Relaxed crystal structures

Rb2FeF4 (I4/mmm), relaxed in HSE06:
{"group": "I4/mmm", "cell": {"a": 4.271, "c": 13.587}, "sites": [["Fe", "2a", 0, 0, 0], ["F", "4c", 0, 0.5, 0], ["F", "4e", 0, 0, 0.1477], ["Rb", "4e", 0, 0, 0.3566]]}

Rb3FeF5 (P4/mmm), relaxed in r2SCAN+U:
{"group": "P4/mmm", "cell": {"a": 4.192, "c": 9.582}, "sites": [["Fe", "1a", 0, 0, 0], ["F", "2f", 0, 0.5, 0], ["F", "2g", 0, 0, 0.2116], ["Rb", "2h", 0.5, 0.5, 0.2057], ["Rb", "1b", 0, 0, 0.5], ["F", "1d", 0.5, 0.5, 0.5]]}

Rb7Fe2F11 (C2/m), relaxed in r2SCAN+U:
{"group": "C2/m", "cell": {"a": 44.691, "b": 4.16, "c": 8.19, "beta": 95.26}, "sites": [["Rb", "2a", 0, 0, 0], ["Rb", "2c", 0, 0, 0.5], ["Rb", "4i", 0.0928, 0, 0.0425], ["Rb", "4i", 0.0928, 0, 0.55], ["Rb", "4i", 0.2187, 0, 0.1096], ["Rb", "4i", 0.2188, 0, 0.6091], ["Rb", "4i", 0.3433, 0, 0.1718], ["Rb", "4i", 0.3438, 0, 0.672], ["Fe", "4i", 0.4525, 0, 0.7263], ["Fe", "4i", 0.4528, 0, 0.2265], ["F", "4i", 0.0467, 0, 0.7733], ["F", "4i", 0.0476, 0, 0.2737], ["F", "4i", 0.1563, 0, 0.0792], ["F", "4i", 0.1564, 0, 0.5769], ["F", "4i", 0.2811, 0, 0.1408], ["F", "4i", 0.2814, 0, 0.6405], ["F", "4i", 0.4051, 0, 0.2027], ["F", "4i", 0.4071, 0, 0.7037], ["F", "4i", 0.4531, 0, 0.4697], ["F", "4i", 0.4531, 0, 0.9835], ["F", "4i", 0.4981, 0, 0.7491]]}

Cs4Rb3Fe2F11 (I4/mmm), relaxed in r2SCAN+U:
{"group": "I4/mmm", "cell": {"a": 4.238, "c": 45.779}, "sites": [["Fe", "4e", 0, 0, 0.0446], ["F", "2a", 0, 0, 0], ["F", "8g", 0, 0.5, 0.0443], ["F", "4e", 0, 0, 0.0882], ["Rb", "2b", 0, 0, 0.5], ["Rb", "4e", 0, 0, 0.4131], ["Cs", "4e", 0, 0, 0.152], ["F", "4e", 0, 0, 0.3497], ["F", "4e", 0, 0, 0.2177], ["Cs", "4e", 0, 0, 0.2831]]}

Cs4Rb3Fe2F11 (I4mm), relaxed in r2SCAN+U:
{"group": "I4mm", "cell": {"a": 4.26, "c": 45.539}, "sites": [["Fe", "2a", 0, 0, 0], ["F", "2a", 0, 0, 0.044], ["Rb", "2a", 0, 0, 0.1055], ["Rb", "2a", 0, 0, 0.1906], ["F", "2a", 0, 0, 0.254], ["Cs", "2a", 0, 0, 0.3205], ["F", "2a", 0, 0, 0.3857], ["Cs", "2a", 0, 0, 0.4529], ["Rb", "2a", 0, 0, 0.5421], ["F", "2a", 0, 0, 0.6037], ["Fe", "2a", 0, 0, 0.6477], ["F", "2a", 0, 0, 0.6917], ["Cs", "2a", 0, 0, 0.7556], ["F", "2a", 0, 0, 0.8219], ["Cs", "2a", 0, 0, 0.8872], ["F", "2a", 0, 0, 0.9556], ["F", "4b", 0, 0.5, 0.0001], ["F", "4b", 0, 0.5, 0.1479]]}
